Relaxed structures from a DFT study of BuNH2 adsorbed on bare Cu2O(111)

They can include metastable forms and reference structures, such as a clean host or a free molecule. Learned potentials proposed many of the starting structures, and made any amorphous part.

A slab (C4Cu64H11NO32), relaxed in r2SCAN+rVV10 with the first 48 atoms held:
112
Lattice="11.9648 0 0 -5.9824 10.3618 0 0 0 30" pbc="T T F"
O 3.5 1.739 5
O 9.482 1.739 5
O 0.509 6.92 5
O 6.491 6.92 5
Cu -1.04 2.603 5.627
Cu 4.942 2.603 5.627
Cu -4.031 7.784 5.627
Cu 1.951 7.784 5.627
Cu 3.378 0.077 5.687
Cu 9.361 0.077 5.687
Cu 2.124 2.662 5.716
Cu 8.107 2.662 5.716
Cu 0.387 5.258 5.687
Cu 6.369 5.258 5.687
Cu -0.867 7.843 5.716
Cu 5.116 7.843 5.716
O 0.505 3.472 6.111
O 6.487 3.472 6.111
O -2.486 8.653 6.111
O 3.496 8.653 6.111
Cu -2.011 4.684 6.224
Cu 3.971 4.684 6.224
Cu -5.002 9.865 6.224
Cu 0.98 9.865 6.224
O -0.15 0.395 7.472
O 5.833 0.395 7.472
O -3.141 5.576 7.472
O 2.841 5.576 7.472
Cu 0.05 3.676 7.914
Cu 6.032 3.676 7.914
Cu -2.941 8.857 7.914
Cu 3.041 8.857 7.914
Cu 1.334 1.229 8.211
Cu 4.325 1.218 8.158
Cu 7.316 1.229 8.211
Cu 10.307 1.218 8.158
Cu -1.658 6.41 8.211
Cu 1.334 6.399 8.158
Cu 4.325 6.41 8.211
Cu 7.316 6.399 8.158
Cu 2.772 3.872 8.253
Cu 8.754 3.872 8.253
Cu -0.219 9.053 8.253
Cu 5.763 9.053 8.253
O 2.842 2.11 8.836
O 8.824 2.11 8.836
O -0.149 7.291 8.836
O 5.833 7.291 8.836
O -0.231 3.729 9.748
O 5.808 3.92 9.742
O 2.683 8.861 9.736
O -3.21 9.103 9.738
Cu -1.688 4.734 10.302
Cu -4.796 9.872 10.321
Cu 1.262 9.902 10.311
Cu -0.291 1.995 10.402
Cu 5.817 2.204 10.441
Cu 7.302 4.817 10.38
Cu -3.15 7.394 10.44
Cu 4.172 9.698 10.45
Cu -1.7 9.972 10.371
Cu 1.266 4.547 10.477
Cu 4.281 4.678 10.465
Cu 2.727 7.152 10.462
Cu 8.738 1.85 10.663
Cu 2.942 2.088 10.669
Cu -0.204 7.024 10.658
Cu 5.911 7.324 10.666
O 5.787 0.463 11.037
O -3.141 5.657 11.035
O 11.609 0.274 11.075
O 2.739 5.432 11.171
O 8.649 1.526 12.495
O 3.066 2.054 12.514
Cu 9.049 4.44 12.466
O -0.296 6.662 12.477
O 6.025 7.389 12.503
Cu 0.036 9.637 12.488
Cu 0.701 0.241 12.648
Cu 4.609 3.041 12.763
Cu -0.395 4.835 12.807
Cu 6.094 5.558 12.774
Cu 4.287 7.963 12.783
Cu 10.216 2.389 12.949
Cu 1.345 2.62 12.87
Cu 7.352 2.768 12.905
Cu 1.231 7.603 12.941
Cu -1.603 7.886 12.911
Cu -4.387 8.293 12.912
Cu 2.551 10.09 12.904
Cu 3.094 0.267 12.973
Cu 3.161 5.385 12.965
O -0.238 3.175 13.532
O 6.058 3.884 13.47
O 2.711 8.417 13.569
O -2.862 8.952 13.628
H 0.93 5.639 14.674
N 3.534 5.337 14.847
H 4.435 4.865 14.938
H 3.674 6.304 15.141
H 2.337 3.692 15.344
H -1.503 5.64 15.256
C 2.518 4.7 15.73
C 1.235 5.502 15.723
H -0.035 3.82 16.087
H 1.42 6.509 16.118
C -1.211 5.604 16.312
C 0.093 4.834 16.475
H 2.915 4.607 16.747
H -1.115 6.636 16.661
H -2.027 5.135 16.863
H 0.349 4.747 17.537

A slab (C4Cu64H11NO32), relaxed in r2SCAN+rVV10 with the first 48 atoms held:
112
Lattice="11.9648 0 0 -5.9824 10.3618 0 0 0 30" pbc="T T F"
O 3.5 1.739 5
O 9.482 1.739 5
O 0.509 6.92 5
O 6.491 6.92 5
Cu -1.04 2.603 5.627
Cu 4.942 2.603 5.627
Cu -4.031 7.784 5.627
Cu 1.951 7.784 5.627
Cu 3.378 0.077 5.687
Cu 9.361 0.077 5.687
Cu 2.124 2.662 5.716
Cu 8.107 2.662 5.716
Cu 0.387 5.258 5.687
Cu 6.369 5.258 5.687
Cu -0.867 7.843 5.716
Cu 5.116 7.843 5.716
O 0.505 3.472 6.111
O 6.487 3.472 6.111
O -2.486 8.653 6.111
O 3.496 8.653 6.111
Cu -2.011 4.684 6.224
Cu 3.971 4.684 6.224
Cu -5.002 9.865 6.224
Cu 0.98 9.865 6.224
O -0.15 0.395 7.472
O 5.833 0.395 7.472
O -3.141 5.576 7.472
O 2.841 5.576 7.472
Cu 0.05 3.676 7.914
Cu 6.032 3.676 7.914
Cu -2.941 8.857 7.914
Cu 3.041 8.857 7.914
Cu 1.334 1.229 8.211
Cu 4.325 1.218 8.158
Cu 7.316 1.229 8.211
Cu 10.307 1.218 8.158
Cu -1.658 6.41 8.211
Cu 1.334 6.399 8.158
Cu 4.325 6.41 8.211
Cu 7.316 6.399 8.158
Cu 2.772 3.872 8.253
Cu 8.754 3.872 8.253
Cu -0.219 9.053 8.253
Cu 5.763 9.053 8.253
O 2.842 2.11 8.836
O 8.824 2.11 8.836
O -0.149 7.291 8.836
O 5.833 7.291 8.836
O 5.82 3.943 9.735
O 2.66 8.851 9.736
O -3.207 9.108 9.741
O -0.234 3.745 9.751
Cu -1.694 4.749 10.298
Cu -4.798 9.86 10.332
Cu 1.253 9.899 10.332
Cu -0.3 2.007 10.395
Cu 5.831 2.225 10.425
Cu 7.311 4.836 10.383
Cu 4.15 9.695 10.439
Cu -1.699 9.982 10.376
Cu 1.264 4.569 10.466
Cu 4.3 4.697 10.477
Cu 2.724 7.147 10.473
Cu -3.155 7.401 10.45
Cu 8.799 1.842 10.664
Cu 2.949 2.123 10.665
Cu -0.243 7.048 10.656
Cu 5.853 7.345 10.67
O 11.595 0.273 11.041
O 5.788 0.488 11.029
O -3.14 5.668 11.056
O 2.745 5.425 11.178
O 8.775 1.536 12.503
O 3.094 2.153 12.504
Cu 9.136 4.473 12.49
O -0.39 6.746 12.481
O 5.919 7.442 12.51
Cu -0.009 9.74 12.543
Cu 0.67 0.407 12.612
Cu 4.667 3.121 12.699
Cu 7.452 2.776 12.839
Cu 6.049 5.614 12.756
Cu 4.182 7.98 12.823
Cu 1.387 2.738 12.91
Cu -0.356 4.943 12.893
Cu -1.691 7.99 12.888
Cu -4.497 8.383 12.878
Cu 2.538 10.12 12.938
Cu 3.06 0.364 12.954
Cu 10.32 2.439 12.986
Cu 2.8 5.398 13.02
Cu 1.132 7.665 12.963
O 6.163 3.915 13.355
O -0.181 3.29 13.614
O 2.614 8.444 13.628
O -2.969 9.045 13.591
H 3.592 3.125 14.773
N 2.761 5.589 14.929
H 2.737 6.605 15.046
H 4.955 1.074 15.084
H 4.808 5.287 15.239
H 1.872 5.238 15.284
C 3.874 5.004 15.731
H 5.883 3.248 15.831
C 3.762 3.496 15.793
C 4.992 1.319 16.152
C 5.015 2.83 16.349
H 2.878 3.203 16.374
H 5.883 0.846 16.567
H 4.116 0.862 16.619
H 3.868 5.439 16.736
H 5.125 3.071 17.412

A slab (C4Cu64H11NO32), relaxed in r2SCAN+rVV10 with the first 48 atoms held:
112
Lattice="11.9648 0 0 -5.9824 10.3618 0 0 0 30" pbc="T T F"
O 3.5 1.739 5
O 9.482 1.739 5
O 0.509 6.92 5
O 6.491 6.92 5
Cu -1.04 2.603 5.627
Cu 4.942 2.603 5.627
Cu -4.031 7.784 5.627
Cu 1.951 7.784 5.627
Cu 3.378 0.077 5.687
Cu 9.361 0.077 5.687
Cu 2.124 2.662 5.716
Cu 8.107 2.662 5.716
Cu 0.387 5.258 5.687
Cu 6.369 5.258 5.687
Cu -0.867 7.843 5.716
Cu 5.116 7.843 5.716
O 0.505 3.472 6.111
O 6.487 3.472 6.111
O -2.486 8.653 6.111
O 3.496 8.653 6.111
Cu -2.011 4.684 6.224
Cu 3.971 4.684 6.224
Cu -5.002 9.865 6.224
Cu 0.98 9.865 6.224
O -0.15 0.395 7.472
O 5.833 0.395 7.472
O -3.141 5.576 7.472
O 2.841 5.576 7.472
Cu 0.05 3.676 7.914
Cu 6.032 3.676 7.914
Cu -2.941 8.857 7.914
Cu 3.041 8.857 7.914
Cu 1.334 1.229 8.211
Cu 4.325 1.218 8.158
Cu 7.316 1.229 8.211
Cu 10.307 1.218 8.158
Cu -1.658 6.41 8.211
Cu 1.334 6.399 8.158
Cu 4.325 6.41 8.211
Cu 7.316 6.399 8.158
Cu 2.772 3.872 8.253
Cu 8.754 3.872 8.253
Cu -0.219 9.053 8.253
Cu 5.763 9.053 8.253
O 2.842 2.11 8.836
O 8.824 2.11 8.836
O -0.149 7.291 8.836
O 5.833 7.291 8.836
O -0.247 3.736 9.75
O 5.698 3.842 9.727
O -3.222 8.937 9.741
O 2.781 9.062 9.741
Cu -1.76 4.65 10.308
Cu 1.245 4.683 10.312
Cu -1.718 9.886 10.287
Cu 5.741 2.133 10.434
Cu 7.21 4.64 10.449
Cu 4.234 4.782 10.355
Cu -3.243 7.208 10.405
Cu 2.769 7.345 10.442
Cu 1.295 9.948 10.39
Cu -0.193 2.022 10.462
Cu -4.703 9.765 10.477
Cu 4.291 9.863 10.471
Cu 2.816 1.813 10.661
Cu 8.775 2.086 10.666
Cu -0.061 7.042 10.672
Cu 5.743 7.192 10.665
O 5.747 0.397 11.036
O 2.702 5.599 11.022
O 8.724 5.49 11.082
O -0.169 0.31 11.182
Cu 2.693 4.316 12.405
Cu -0.414 9.454 12.39
O 2.872 1.351 12.468
O 8.742 2.106 12.507
O 0.098 6.625 12.496
O 5.653 7.093 12.501
Cu -2.381 5.007 12.701
Cu 4.122 8.093 12.743
Cu 8.678 0.277 12.779
Cu 7.121 2.949 12.767
Cu 5.52 5.269 12.781
Cu 7.368 7.723 12.786
Cu -2.913 9.888 12.804
Cu 4.235 2.53 12.863
Cu 1.376 7.885 12.908
Cu 11.514 0.118 12.994
Cu 1.405 2.353 12.997
Cu -1.567 2.73 13.009
Cu -1.501 7.406 12.984
Cu 0.063 4.865 13.051
O 5.566 3.587 13.432
O -3.01 8.216 13.512
O 2.699 8.965 13.472
O 0.008 3.204 13.769
H 1.837 0.414 14.698
N 5.235 10.304 14.884
H 4.362 9.78 14.963
H 4.272 0.503 15.243
H 6.542 8.706 15.24
H 11.031 0.876 15.251
C 1.553 0.187 15.737
C 6.306 9.669 15.702
H -3.066 8.921 15.99
H 1.311 1.153 16.2
C 4 0.391 16.299
C -3.24 9.905 16.436
H 3.855 1.395 16.706
H 5.933 9.479 16.714
H -1.133 10.298 16.81
H -3.474 9.746 17.494

A slab (C4Cu64H11NO32), relaxed in r2SCAN+rVV10 with the first 48 atoms held:
112
Lattice="11.9648 0 0 -5.9824 10.3618 0 0 0 30" pbc="T T F"
O 3.5 1.739 5
O 9.482 1.739 5
O 0.509 6.92 5
O 6.491 6.92 5
Cu -1.04 2.603 5.627
Cu 4.942 2.603 5.627
Cu -4.031 7.784 5.627
Cu 1.951 7.784 5.627
Cu 3.378 0.077 5.687
Cu 9.361 0.077 5.687
Cu 2.124 2.662 5.716
Cu 8.107 2.662 5.716
Cu 0.387 5.258 5.687
Cu 6.369 5.258 5.687
Cu -0.867 7.843 5.716
Cu 5.116 7.843 5.716
O 0.505 3.472 6.111
O 6.487 3.472 6.111
O -2.486 8.653 6.111
O 3.496 8.653 6.111
Cu -2.011 4.684 6.224
Cu 3.971 4.684 6.224
Cu -5.002 9.865 6.224
Cu 0.98 9.865 6.224
O -0.15 0.395 7.472
O 5.833 0.395 7.472
O -3.141 5.576 7.472
O 2.841 5.576 7.472
Cu 0.05 3.676 7.914
Cu 6.032 3.676 7.914
Cu -2.941 8.857 7.914
Cu 3.041 8.857 7.914
Cu 1.334 1.229 8.211
Cu 4.325 1.218 8.158
Cu 7.316 1.229 8.211
Cu 10.307 1.218 8.158
Cu -1.658 6.41 8.211
Cu 1.334 6.399 8.158
Cu 4.325 6.41 8.211
Cu 7.316 6.399 8.158
Cu 2.772 3.872 8.253
Cu 8.754 3.872 8.253
Cu -0.219 9.053 8.253
Cu 5.763 9.053 8.253
O 2.842 2.11 8.836
O 8.824 2.11 8.836
O -0.149 7.291 8.836
O 5.833 7.291 8.836
O -0.311 3.68 9.736
O 5.761 3.924 9.738
O 2.759 8.91 9.748
O -3.168 9.103 9.742
Cu -1.732 4.722 10.312
Cu 4.174 4.691 10.322
Cu 1.301 9.914 10.302
Cu 5.821 2.214 10.44
Cu 1.178 4.516 10.45
Cu 7.272 4.793 10.371
Cu 2.699 7.176 10.402
Cu -3.159 7.388 10.441
Cu -1.674 9.999 10.381
Cu -0.266 1.971 10.463
Cu 4.256 9.729 10.477
Cu -4.694 9.86 10.467
Cu 8.766 1.843 10.657
Cu 2.915 2.142 10.666
Cu -0.239 7.032 10.663
Cu 5.932 7.271 10.669
O 5.831 0.477 11.035
O -3.189 5.647 11.035
O 2.632 5.454 11.076
O 11.711 0.252 11.174
O 8.67 1.485 12.476
O 3.026 2.207 12.504
Cu 9.002 4.462 12.489
O -0.331 6.711 12.495
O 6.055 7.238 12.514
Cu 0.07 9.624 12.467
Cu 3.69 5.425 12.647
Cu 3.091 0.378 12.785
Cu 1.288 2.781 12.785
Cu -4.37 8.226 12.77
Cu 2.593 10.019 12.803
Cu 10.199 2.427 12.936
Cu 7.364 2.71 12.909
Cu 4.578 3.112 12.912
Cu -0.446 4.913 12.904
Cu 1.238 7.573 12.947
Cu 4.334 7.805 12.869
Cu -1.628 7.953 12.908
Cu 0.142 0.202 12.973
Cu 6.082 5.45 12.973
O 2.749 8.359 13.529
O -2.922 9.066 13.479
O -0.287 3.24 13.569
O 6.103 3.774 13.627
H 9.864 0.558 14.658
N 0.482 0.157 14.862
H -4.611 10.03 14.976
H 7.417 0.64 15.203
H 0.639 1.123 15.15
H 5.207 8.913 15.343
C 10.144 0.396 15.71
C 5.417 9.914 15.732
H 2.827 9.118 16.028
H 10.356 1.392 16.121
C 7.694 0.581 16.262
C 2.984 10.122 16.434
H 7.824 1.604 16.623
H 6.853 0.137 16.797
H 5.797 9.809 16.753
H 3.219 10.011 17.498

A slab (C4Cu64H11NO32), relaxed in r2SCAN+rVV10 with the first 48 atoms held:
112
Lattice="11.9648 0 0 -5.9824 10.3618 0 0 0 30" pbc="T T F"
O 3.5 1.739 5
O 9.482 1.739 5
O 0.509 6.92 5
O 6.491 6.92 5
Cu -1.04 2.603 5.627
Cu 4.942 2.603 5.627
Cu -4.031 7.784 5.627
Cu 1.951 7.784 5.627
Cu 3.378 0.077 5.687
Cu 9.361 0.077 5.687
Cu 2.124 2.662 5.716
Cu 8.107 2.662 5.716
Cu 0.387 5.258 5.687
Cu 6.369 5.258 5.687
Cu -0.867 7.843 5.716
Cu 5.116 7.843 5.716
O 0.505 3.472 6.111
O 6.487 3.472 6.111
O -2.486 8.653 6.111
O 3.496 8.653 6.111
Cu -2.011 4.684 6.224
Cu 3.971 4.684 6.224
Cu -5.002 9.865 6.224
Cu 0.98 9.865 6.224
O -0.15 0.395 7.472
O 5.833 0.395 7.472
O -3.141 5.576 7.472
O 2.841 5.576 7.472
Cu 0.05 3.676 7.914
Cu 6.032 3.676 7.914
Cu -2.941 8.857 7.914
Cu 3.041 8.857 7.914
Cu 1.334 1.229 8.211
Cu 4.325 1.218 8.158
Cu 7.316 1.229 8.211
Cu 10.307 1.218 8.158
Cu -1.658 6.41 8.211
Cu 1.334 6.399 8.158
Cu 4.325 6.41 8.211
Cu 7.316 6.399 8.158
Cu 2.772 3.872 8.253
Cu 8.754 3.872 8.253
Cu -0.219 9.053 8.253
Cu 5.763 9.053 8.253
O 2.842 2.11 8.836
O 8.824 2.11 8.836
O -0.149 7.291 8.836
O 5.833 7.291 8.836
O -0.239 3.74 9.749
O 5.817 3.934 9.739
O 2.67 8.848 9.738
O -3.203 9.11 9.74
Cu -1.695 4.746 10.301
Cu -4.795 9.867 10.323
Cu 1.259 9.899 10.321
Cu -0.3 2.005 10.399
Cu 5.829 2.22 10.439
Cu 7.309 4.829 10.386
Cu -3.148 7.403 10.447
Cu 4.158 9.693 10.445
Cu -1.694 9.983 10.376
Cu 1.261 4.552 10.477
Cu 4.291 4.687 10.47
Cu 2.723 7.141 10.47
Cu 8.767 1.849 10.664
Cu 2.954 2.115 10.664
Cu -0.217 7.034 10.659
Cu 5.888 7.343 10.667
O 5.793 0.48 11.036
O 11.6 0.274 11.051
O -3.141 5.669 11.051
O 2.74 5.418 11.178
O 8.71 1.541 12.5
O 3.084 2.129 12.503
Cu 9.107 4.474 12.49
O -0.336 6.711 12.485
O 5.98 7.439 12.505
Cu 0.024 9.692 12.518
Cu 0.691 0.341 12.62
Cu 4.633 3.117 12.747
Cu 6.071 5.61 12.771
Cu 4.241 8.002 12.78
Cu 1.357 2.699 12.861
Cu 7.404 2.791 12.867
Cu -0.361 4.907 12.887
Cu -1.64 7.949 12.897
Cu -4.432 8.359 12.888
Cu 2.545 10.114 12.924
Cu 3.082 0.338 12.952
Cu 10.265 2.426 12.969
Cu 3.03 5.417 12.999
Cu 1.187 7.633 12.964
O 6.118 3.922 13.414
O -0.212 3.241 13.576
O 2.67 8.438 13.6
O -2.904 9.021 13.598
H 2.66 3.001 14.854
N 3.261 5.66 14.886
H 3.075 6.659 15.002
H 4.501 1.289 15.121
H 4.252 5.532 15.089
H 4.983 3.664 15.611
H 1.407 4.99 15.589
C 2.843 3.408 15.857
C 2.458 4.874 15.865
C 4.616 1.636 16.155
C 4.286 3.12 16.259
H 5.644 1.431 16.456
H 2.159 2.875 16.525
H 3.95 1.031 16.775
H 2.6 5.299 16.865
H 4.457 3.472 17.283

A slab (C4Cu64H11NO32), relaxed in r2SCAN+rVV10 with the first 48 atoms held:
112
Lattice="11.9648 0 0 -5.9824 10.3618 0 0 0 30" pbc="T T F"
O 3.5 1.739 5
O 9.482 1.739 5
O 0.509 6.92 5
O 6.491 6.92 5
Cu -1.04 2.603 5.627
Cu 4.942 2.603 5.627
Cu -4.031 7.784 5.627
Cu 1.951 7.784 5.627
Cu 3.378 0.077 5.687
Cu 9.361 0.077 5.687
Cu 2.124 2.662 5.716
Cu 8.107 2.662 5.716
Cu 0.387 5.258 5.687
Cu 6.369 5.258 5.687
Cu -0.867 7.843 5.716
Cu 5.116 7.843 5.716
O 0.505 3.472 6.111
O 6.487 3.472 6.111
O -2.486 8.653 6.111
O 3.496 8.653 6.111
Cu -2.011 4.684 6.224
Cu 3.971 4.684 6.224
Cu -5.002 9.865 6.224
Cu 0.98 9.865 6.224
O -0.15 0.395 7.472
O 5.833 0.395 7.472
O -3.141 5.576 7.472
O 2.841 5.576 7.472
Cu 0.05 3.676 7.914
Cu 6.032 3.676 7.914
Cu -2.941 8.857 7.914
Cu 3.041 8.857 7.914
Cu 1.334 1.229 8.211
Cu 4.325 1.218 8.158
Cu 7.316 1.229 8.211
Cu 10.307 1.218 8.158
Cu -1.658 6.41 8.211
Cu 1.334 6.399 8.158
Cu 4.325 6.41 8.211
Cu 7.316 6.399 8.158
Cu 2.772 3.872 8.253
Cu 8.754 3.872 8.253
Cu -0.219 9.053 8.253
Cu 5.763 9.053 8.253
O 2.842 2.11 8.836
O 8.824 2.11 8.836
O -0.149 7.291 8.836
O 5.833 7.291 8.836
O -0.331 3.667 9.736
O 5.766 3.924 9.741
O -3.154 9.118 9.736
O 2.757 8.924 9.751
Cu -1.738 4.716 10.329
Cu 4.176 4.678 10.332
Cu 1.297 9.928 10.298
Cu 1.159 4.512 10.438
Cu 7.274 4.798 10.376
Cu 2.691 7.186 10.395
Cu -3.143 7.401 10.427
Cu -1.664 10.013 10.384
Cu -0.267 1.963 10.473
Cu 5.817 2.216 10.45
Cu 4.256 9.746 10.466
Cu -4.674 9.873 10.479
Cu 8.734 1.861 10.656
Cu 2.862 2.156 10.669
Cu -0.18 7.021 10.664
Cu 5.939 7.3 10.664
O 2.621 5.452 11.041
O -3.186 5.664 11.031
O 5.832 0.483 11.057
O 11.719 0.241 11.179
O 8.591 1.551 12.481
O 2.929 2.247 12.51
Cu 8.969 4.54 12.534
O -0.209 6.707 12.501
O 6.078 7.322 12.502
Cu 0.156 9.641 12.485
Cu 3.655 5.569 12.617
Cu -4.315 8.29 12.708
Cu 3.052 0.419 12.759
Cu 1.194 2.79 12.822
Cu -1.531 7.947 12.842
Cu 7.286 2.793 12.884
Cu 4.479 3.187 12.875
Cu -0.454 4.928 12.938
Cu 6.048 5.531 12.946
Cu 4.37 7.904 12.906
Cu 2.632 10.11 12.891
Cu 11.788 0.207 13.02
Cu 10.112 2.47 12.967
Cu 1.337 7.608 12.985
O -2.82 9.083 13.366
O -0.372 3.254 13.63
O 6.008 3.85 13.583
O 2.802 8.456 13.612
H 6.46 8.25 14.782
N -0.207 0.394 14.93
H -0.187 1.408 15.052
H 7.662 6.093 15.14
H -4.159 10.344 15.24
H 10.853 0.081 15.281
C -5.107 10.114 15.732
H -3.202 8.224 15.794
C 6.662 8.614 15.798
C 7.748 6.37 16.197
C -4.084 7.88 16.344
H 5.77 8.373 16.391
H -3.348 5.849 16.602
H 0.893 0.189 16.736
H 6.858 5.99 16.704
H -3.93 8.145 17.396

A slab (C4Cu64H11NO32), relaxed in r2SCAN+rVV10 with the first 48 atoms held:
112
Lattice="11.9648 0 0 -5.9824 10.3618 0 0 0 30" pbc="T T F"
O 3.5 1.739 5
O 9.482 1.739 5
O 0.509 6.92 5
O 6.491 6.92 5
Cu -1.04 2.603 5.627
Cu 4.942 2.603 5.627
Cu -4.031 7.784 5.627
Cu 1.951 7.784 5.627
Cu 3.378 0.077 5.687
Cu 9.361 0.077 5.687
Cu 2.124 2.662 5.716
Cu 8.107 2.662 5.716
Cu 0.387 5.258 5.687
Cu 6.369 5.258 5.687
Cu -0.867 7.843 5.716
Cu 5.116 7.843 5.716
O 0.505 3.472 6.111
O 6.487 3.472 6.111
O -2.486 8.653 6.111
O 3.496 8.653 6.111
Cu -2.011 4.684 6.224
Cu 3.971 4.684 6.224
Cu -5.002 9.865 6.224
Cu 0.98 9.865 6.224
O -0.15 0.395 7.472
O 5.833 0.395 7.472
O -3.141 5.576 7.472
O 2.841 5.576 7.472
Cu 0.05 3.676 7.914
Cu 6.032 3.676 7.914
Cu -2.941 8.857 7.914
Cu 3.041 8.857 7.914
Cu 1.334 1.229 8.211
Cu 4.325 1.218 8.158
Cu 7.316 1.229 8.211
Cu 10.307 1.218 8.158
Cu -1.658 6.41 8.211
Cu 1.334 6.399 8.158
Cu 4.325 6.41 8.211
Cu 7.316 6.399 8.158
Cu 2.772 3.872 8.253
Cu 8.754 3.872 8.253
Cu -0.219 9.053 8.253
Cu 5.763 9.053 8.253
O 2.842 2.11 8.836
O 8.824 2.11 8.836
O -0.149 7.291 8.836
O 5.833 7.291 8.836
O 5.798 3.923 9.739
O 2.681 8.856 9.736
O -3.213 9.091 9.74
O -0.222 3.735 9.751
Cu -1.689 4.73 10.296
Cu -4.797 9.863 10.324
Cu 1.265 9.901 10.313
Cu -0.286 1.999 10.401
Cu 5.816 2.204 10.43
Cu 7.295 4.811 10.382
Cu -3.156 7.38 10.442
Cu 4.17 9.698 10.443
Cu -1.702 9.965 10.367
Cu 1.273 4.554 10.481
Cu 4.277 4.685 10.476
Cu 2.729 7.152 10.473
Cu 8.76 1.853 10.663
Cu 2.944 2.077 10.669
Cu -0.22 7.015 10.654
Cu 5.881 7.314 10.668
O 5.786 0.463 11.025
O -3.146 5.643 11.039
O 11.608 0.274 11.067
O 2.738 5.438 11.195
O 8.692 1.533 12.494
O 3.081 2.03 12.512
Cu 9.088 4.434 12.471
O -0.329 6.649 12.472
O 5.972 7.373 12.508
Cu 0.001 9.633 12.478
Cu 0.688 0.248 12.646
Cu 4.637 3.006 12.74
Cu -0.377 4.835 12.849
Cu 6.059 5.544 12.775
Cu 4.235 7.927 12.803
Cu 1.367 2.615 12.883
Cu 7.382 2.764 12.891
Cu 1.192 7.596 12.927
Cu -1.638 7.876 12.899
Cu -4.437 8.278 12.908
Cu 2.538 10.098 12.882
Cu 3.084 0.241 12.965
Cu 10.259 2.39 12.966
Cu 3.094 5.246 12.996
O 6.075 3.864 13.451
O -0.203 3.18 13.569
O 2.658 8.425 13.553
O -2.907 8.928 13.622
H 0.978 5.812 14.764
N 3.41 4.99 14.873
H 4.424 4.931 14.974
H 3.058 4.069 15.135
H -1.229 6.871 15.362
H 3.137 6.992 15.418
C 1.323 5.903 15.806
C 2.834 6.012 15.793
H 0.949 8.006 15.908
H 1.012 4.974 16.3
C -0.881 6.974 16.396
C 0.635 7.102 16.442
H 3.243 5.877 16.799
H -1.374 7.85 16.818
H -1.221 6.092 16.944
H 0.972 7.219 17.478
